Relaxed point defects in GaInTi6 (P-6m2)

Each is one defect in a periodic cell, named by the atoms that it adds and removes. Nearby atoms may have rearranged, and its site needn't be the most stable one. Unless it was free, the lattice is the bulk crystal's, which may come from another functional.

One Ti vacancy (Ga6In6Ti35), relaxed in PBEsol:
47
Lattice="0 0 -9.3381 0 -9.9321 0 -8.6015 4.9661 0" pbc="T T T"
In -2.865 -8.257 -7.01
Ti -4.353 -5.795 -7.033
Ti -1.413 -5.806 -7.002
Ti -8.582 -3.291 -7.011
In -5.713 -3.323 -7.029
Ti -2.893 -3.265 -7.033
In -0.016 -3.322 -7.01
Ti -7.176 -0.855 -7.011
Ti -4.282 -0.817 -6.994
Ti -1.476 -0.847 -6.997
Ti -5.739 1.702 -6.997
Ti -7.168 4.117 -6.994
Ti -1.417 -9.109 -4.669
Ga -5.73 -6.611 -4.669
Ti -2.888 -6.602 -4.669
Ga -0.006 -6.618 -4.669
Ti -4.272 -4.155 -4.669
Ti -7.183 -4.131 -4.669
Ti -1.461 -4.13 -4.669
Ga -2.874 -1.664 -4.669
Ti 0.001 -1.653 -4.669
Ti -5.748 -1.646 -4.669
Ti -7.156 0.816 -4.669
Ti -4.303 0.826 -4.669
In -2.865 -8.257 -2.328
Ti -4.353 -5.795 -2.305
Ti -1.413 -5.806 -2.336
Ti -8.582 -3.291 -2.327
In -5.713 -3.323 -2.309
Ti -2.893 -3.265 -2.305
In -0.016 -3.322 -2.328
Ti -7.176 -0.855 -2.327
Ti -4.282 -0.817 -2.344
Ti -1.476 -0.847 -2.341
Ti -5.739 1.702 -2.341
Ti -7.168 4.117 -2.344
Ti -1.394 -9.085 0
Ti -2.833 -6.562 0
Ti -7.112 -4.216 0
Ti -1.468 -4.197 0
Ga -8.565 -1.676 0
Ti -5.64 -1.665 0
Ti -0.041 -1.662 0
Ga -2.865 -1.596 0
Ti -7.165 0.783 0
Ti -4.315 0.866 0
Ga -5.784 3.279 0

One In vacancy (Ga6In5Ti36), relaxed in PBEsol:
47
Lattice="0 0 -9.3381 0 -9.9321 0 -8.6015 4.9661 0" pbc="T T T"
Ga -0.037 -6.611 -9.333
Ti -7.131 -4.131 -9.305
Ti -1.458 -4.111 -9.313
Ti -5.762 -1.643 -9.311
Ti -4.309 0.797 -9.329
Ti -1.408 0.801 -9.335
Ti -8.573 3.338 -9.333
Ti -4.281 -4.106 -9.244
Ti -7.094 -5.784 -7.004
Ti -4.299 -5.846 -7.004
Ti -1.471 -5.825 -7.004
Ti -8.551 -3.324 -7.004
Ti -5.763 -3.295 -7.004
In -0.016 -3.324 -7.004
Ti -4.3 -0.988 -7.004
Ti -1.487 -0.968 -7.004
Ti -7.192 -0.886 -7.004
Ti -5.722 1.639 -7.004
In -2.853 1.585 -7.004
Ti -4.281 -4.106 -4.764
Ti -2.871 -6.613 -4.668
Ga -0.037 -6.611 -4.675
Ti -7.131 -4.131 -4.703
Ti -1.458 -4.111 -4.695
Ti -5.762 -1.643 -4.697
Ti -7.18 0.822 -4.668
Ti -4.309 0.797 -4.679
Ti -1.408 0.801 -4.673
Ti -8.573 3.338 -4.675
Ga -5.717 3.3 -4.669
Ga -2.861 -1.648 -4.625
Ti -4.333 -5.796 -2.335
Ti -1.395 -5.809 -2.335
Ti -8.591 -3.283 -2.335
In -5.716 -3.316 -2.335
Ti -2.879 -3.321 -2.335
In -0.015 -3.311 -2.335
Ti -7.215 -0.861 -2.335
Ti -4.283 -0.835 -2.335
Ti -1.452 -0.841 -2.335
Ti -5.731 1.679 -2.335
In -2.865 1.654 -2.335
Ti -7.127 4.109 -2.335
Ti -2.871 -6.613 -0.002
Ga -2.861 -1.648 -0.045
Ti -7.18 0.822 -0.002
Ga -5.717 3.3 0

One Ga vacancy (Ga5In6Ti36), relaxed in PBEsol:
47
Lattice="0 0 -9.3381 0 -9.9321 0 -8.6015 4.9661 0" pbc="T T T"
In -2.859 -8.244 -7.048
Ti -4.352 -5.842 -7.026
Ti -1.444 -5.797 -7.011
Ti -8.591 -3.327 -6.989
In -5.717 -3.317 -7.015
Ti -2.879 -3.276 -6.996
In -0.019 -3.308 -7.001
Ti -7.23 -0.857 -6.998
Ti -4.287 -0.811 -7.013
Ti -1.485 -0.84 -7.002
Ti -5.753 1.666 -6.994
Ti -7.133 4.114 -6.997
Ti -2.868 -6.587 -4.67
Ga -0.019 -6.625 -4.67
Ti -4.303 -4.165 -4.67
Ti -1.443 -4.151 -4.67
Ti -7.154 -4.141 -4.67
Ga -2.883 -1.656 -4.67
Ti -5.74 -1.645 -4.67
Ti -0.009 -1.624 -4.67
Ti -7.172 0.826 -4.67
Ti -4.299 0.825 -4.67
Ti -1.45 0.818 -4.67
Ga -5.731 3.304 -4.67
Ti -8.591 -3.327 -2.352
In -2.859 -8.244 -2.292
Ti -4.352 -5.842 -2.314
Ti -1.444 -5.797 -2.329
In -5.717 -3.317 -2.325
Ti -2.879 -3.276 -2.344
In -0.019 -3.308 -2.339
Ti -7.23 -0.857 -2.342
Ti -4.287 -0.811 -2.327
Ti -1.485 -0.84 -2.339
Ti -5.753 1.666 -2.346
Ti -7.133 4.114 -2.343
Ti -0.021 -6.677 -0.001
Ti -7.161 -4.166 -0.001
Ti -4.229 -4.153 -0.001
Ti -1.507 -4.091 -0.001
Ti -5.765 -1.611 -0.001
Ga -2.899 -1.628 -0.001
Ti -0.049 -1.644 -0.001
Ti -7.202 0.794 -0.001
Ti -1.375 0.784 -0.001
Ti -4.346 0.916 -0.001
Ga -5.785 3.284 -0.001
